Relaxed crystal structures

ReFeP (Pnma), relaxed in r2SCAN:
{"group": "Pnma", "cell": {"a": 5.712, "b": 3.745, "c": 6.518}, "sites": [["Re", "4c", 0.0325, 0.25, 0.1648], ["Fe", "4c", 0.1389, 0.25, 0.568], ["P", "4c", 0.2666, 0.25, 0.8787]]}

CuZnP (Pnma), relaxed in r2SCAN:
{"group": "Pnma", "cell": {"a": 6.542, "b": 4.073, "c": 6.389}, "sites": [["Zn", "4c", -0.0476, 0.25, 0.1745], ["Cu", "4c", 0.0963, 0.25, 0.5745], ["P", "4c", 0.2326, 0.25, 0.9316]]}

MgIrP (Pnma), relaxed in r2SCAN:
{"group": "Pnma", "cell": {"a": 6.393, "b": 3.871, "c": 7.177}, "sites": [["Mg", "4c", 0.0187, 0.25, 0.171], ["Ir", "4c", 0.1596, 0.25, 0.5655], ["P", "4c", 0.2919, 0.25, 0.8702]]}

NiZnP (Pnma), relaxed in r2SCAN:
{"group": "Pnma", "cell": {"a": 6.555, "b": 3.896, "c": 6.085}, "sites": [["Zn", "4c", -0.0263, 0.25, 0.1743], ["Ni", "4c", 0.1094, 0.25, 0.5604], ["P", "4c", 0.2579, 0.25, 0.9088]]}

RuIrP (Pnma), relaxed in PBEsol:
{"group": "Pnma", "cell": {"a": 5.773, "b": 3.83, "c": 7.315}, "sites": [["Ru", "4c", 0.0044, 0.25, 0.1404], ["Ir", "4c", 0.1304, 0.25, 0.5885], ["P", "4c", 0.2393, 0.25, 0.8875]]}

MgPtP (Pnma), relaxed in PBEsol:
{"group": "Pnma", "cell": {"a": 6.477, "b": 3.953, "c": 7.351}, "sites": [["Mg", "4c", 0.0059, 0.25, 0.1827], ["Pt", "4c", 0.1903, 0.25, 0.5849], ["P", "4c", 0.3013, 0.25, 0.8925]]}

FeRuP (Pnma), relaxed in r2SCAN:
{"group": "Pnma", "cell": {"a": 5.712, "b": 3.748, "c": 6.612}, "sites": [["Ru", "4c", 0.0172, 0.25, 0.1676], ["Fe", "4c", 0.1401, 0.25, 0.5683], ["P", "4c", 0.2577, 0.25, 0.8846]]}

CoRuP (Pnma), relaxed in PBEsol:
{"group": "Pnma", "cell": {"a": 5.511, "b": 3.663, "c": 6.699}, "sites": [["Ru", "4c", 0.0271, 0.25, 0.1766], ["Co", "4c", 0.1453, 0.25, 0.5678], ["P", "4c", 0.2574, 0.25, 0.8819]]}

RuRhP (Pnma), relaxed in PBEsol:
{"group": "Pnma", "cell": {"a": 5.997, "b": 3.825, "c": 6.805}, "sites": [["Rh", "4c", 0.0362, 0.25, 0.1612], ["Ru", "4c", 0.1447, 0.25, 0.57], ["P", "4c", 0.2634, 0.25, 0.8847]]}

Ni2P (Pnma), relaxed in PBEsol:
{"group": "Pnma", "cell": {"a": 5.655, "b": 3.483, "c": 6.599}, "sites": [["Ni", "4c", 0.0288, 0.25, 0.1631], ["Ni", "4c", 0.1418, 0.25, 0.5614], ["P", "4c", 0.2501, 0.25, 0.8746]]}

RuRhP (Pnma), relaxed in r2SCAN:
{"group": "Pnma", "cell": {"a": 6.103, "b": 3.855, "c": 6.769}, "sites": [["Rh", "4c", 0.0429, 0.25, 0.1581], ["Ru", "4c", 0.1443, 0.25, 0.5698], ["P", "4c", 0.2696, 0.25, 0.884]]}
